Relaxed surfaces of CdSnGa2P4 (P-42m)

Miller indices refer to the conventional cell with roughly a = 5.6 Å, c = 5.7 Å. A slab's termination, or an adsorbate's site, needn't be the most stable one. Unless it was free, the lattice is the bulk crystal's, which may come from another functional.

A (110) slab (3 Cd, 6 Ga, 12 P and 3 Sn atoms), relaxed in r2SCAN+rVV10 with the first 8 atoms held:
24
Lattice="5.6626 0 0 0 7.9728 0 0 0 24.3593" pbc="T T F"
Sn 0 0 11.176
P 4.137 2.007 11.176
Cd 0 3.986 11.176
P 4.137 5.966 11.176
P 1.526 0 13.183
Ga 2.831 1.993 13.17
P 1.526 3.986 13.156
Ga 2.831 5.98 13.17
P 3.961 2.034 7.046
P 3.961 5.939 7.046
Cd 5.31 0 7.508
Sn 5.28 3.986 7.679
P 1.524 0 9.139
Ga 2.866 1.964 9.146
Ga 2.866 6.009 9.146
P 1.578 3.986 9.19
P 4.183 1.939 15.125
P 4.183 6.034 15.125
Sn 5.638 3.986 15.182
Cd 0.152 0 15.371
Ga 2.475 1.965 16.726
Ga 2.475 6.008 16.726
P 1.339 3.986 17.322
P 1.546 0 17.54

A (001) slab (3 Cd, 6 Ga, 12 P and 3 Sn atoms), relaxed in r2SCAN+rVV10:
24
Lattice="5.6376 0 0 0 5.6376 0 0 0 31.3679" pbc="T T F"
Ga 0 2.819 8.326
P 4.003 1.365 8.386
P 1.635 4.273 8.386
Cd 0 0 9.879
Sn 2.819 2.819 10.106
P 1.364 1.357 11.546
P 4.274 4.28 11.546
Ga 0 2.819 12.85
Ga 2.819 0 12.858
P 4.233 1.408 14.158
P 1.405 4.23 14.158
Cd 0 0 15.684
Sn 2.819 2.819 15.684
P 1.408 1.405 17.21
P 4.23 4.233 17.21
Ga 2.819 0 18.518
Ga 0 2.819 18.51
P 4.28 1.364 19.822
P 1.357 4.274 19.822
Sn 2.819 2.819 21.262
Cd 0 0 21.489
Ga 2.819 0 23.042
P 1.365 1.635 22.982
P 4.273 4.003 22.982

A (101) slab (3 Cd, 6 Ga, 12 P and 3 Sn atoms), relaxed in r2SCAN+rVV10 with the first 8 atoms held:
24
Lattice="5.6376 0 0 0 7.9905 0 0 0 24.5237" pbc="T T F"
P 4.238 5.957 11.185
Cd 0 0.035 11.27
Ga 0 4.031 11.27
P 4.238 2.105 11.354
P 1.4 3.955 13.196
P 1.4 0.129 13.338
Ga 2.819 2.042 13.267
Sn 2.819 6.037 13.267
P 4.127 1.887 7.081
P 4.005 6.14 7.167
Cd 5.284 4.05 7.569
Ga 5.235 7.967 7.792
Sn 2.838 2.043 9.201
Ga 2.859 6 9.188
P 1.446 7.927 9.224
P 1.407 4.115 9.346
P 4.279 2.006 15.172
Ga 0 0.059 15.274
Cd 0.128 4.054 15.403
P 4.269 6.106 15.368
Ga 2.465 6.097 16.827
Sn 2.5 2.065 16.888
P 1.167 7.985 17.399
P 1.458 4.167 17.669

A (211) slab (5 Cd, 10 Ga, 20 P and 5 Sn atoms), relaxed in r2SCAN+rVV10 with the first 16 atoms held:
40
Lattice="7.9905 0 0 -0.0354 9.779 0 0 0 24.8497" pbc="T T F"
Ga 2.006 3.243 10.694
Sn 6.002 3.243 10.694
P 5.921 5.762 10.653
P 2.069 5.624 10.75
Cd 0 6.5 11.845
Ga 3.995 6.5 11.845
P 7.897 8.998 11.796
P 4.071 8.881 11.878
P 1.944 2.498 12.956
Sn 1.989 9.757 12.997
Ga 5.984 9.757 12.997
P 6.082 2.36 13.053
Ga 0.018 3.236 14.148
Cd 4.013 3.236 14.148
P 3.919 5.733 14.1
P 0.094 5.617 14.182
P 7.863 5.959 6.906
P 4.038 5.991 7.017
Cd -0.014 3.733 7.731
Ga 3.975 4.182 8.208
P 6.109 8.989 8.189
P 1.842 9.131 8.197
Sn 1.862 6.676 8.33
Ga 6.068 6.686 8.338
Cd 4.003 9.456 9.37
P 3.912 2.369 9.521
Ga 7.937 9.56 9.461
P 0.097 2.231 9.619
Sn 5.946 6.424 15.345
P 5.992 8.973 15.296
Ga 2.093 6.338 15.403
P 1.991 8.787 15.418
Ga 4.007 0.028 15.989
Cd 0.066 0.335 16.227
P 7.928 2.784 16.494
P 3.843 2.209 16.61
Ga 5.736 3.457 16.928
P 5.107 5.598 17.627
P 2.881 5.789 17.593
Sn 2.006 3.351 18.151

A (110) slab (6 Cd, 12 Ga, 24 P and 6 Sn atoms), relaxed in r2SCAN+rVV10:
48
Lattice="7.9728 0 0 0 11.3253 0 0 0 26.3659" pbc="T T F"
P 3.986 9.73 6.865
P 0 10.012 7.054
Ga 1.986 8.922 7.655
Ga 5.987 8.922 7.655
Cd 3.986 0.048 8.921
P 1.997 1.593 9.015
P 5.976 1.593 9.015
Sn 0 0.136 9.187
P 2.01 7.15 9.232
P 5.962 7.15 9.232
Cd 3.986 5.687 9.512
Sn 0 5.797 9.673
Ga 2.042 2.579 11.089
Ga 5.93 2.579 11.089
P 3.986 9.814 11.053
P 0 3.907 11.21
P 3.986 3.957 11.231
P 0 9.742 11.165
Ga 2.023 8.492 11.291
Ga 5.95 8.492 11.291
Sn 3.986 11.212 13.144
P 1.99 1.423 13.181
P 5.983 1.423 13.181
Sn 3.986 5.55 13.222
Cd 0 5.554 13.177
P 1.99 7.086 13.185
P 5.983 7.086 13.185
Cd 0 11.216 13.189
Ga 2.023 2.83 15.075
Ga 5.95 2.83 15.075
P 3.986 9.619 15.135
P 0 4.08 15.201
P 0 9.57 15.156
P 3.986 4.151 15.313
Ga 2.042 8.242 15.277
Ga 5.93 8.242 15.277
Sn 0 0.135 16.693
Cd 3.986 0.024 16.854
P 2.01 1.488 17.134
P 5.962 1.488 17.134
Sn 0 5.798 17.179
Cd 3.986 5.711 17.445
P 1.997 7.255 17.351
P 5.976 7.255 17.351
Ga 1.986 3.259 18.711
Ga 5.987 3.259 18.711
P 0 4.349 19.312
P 3.986 4.068 19.501
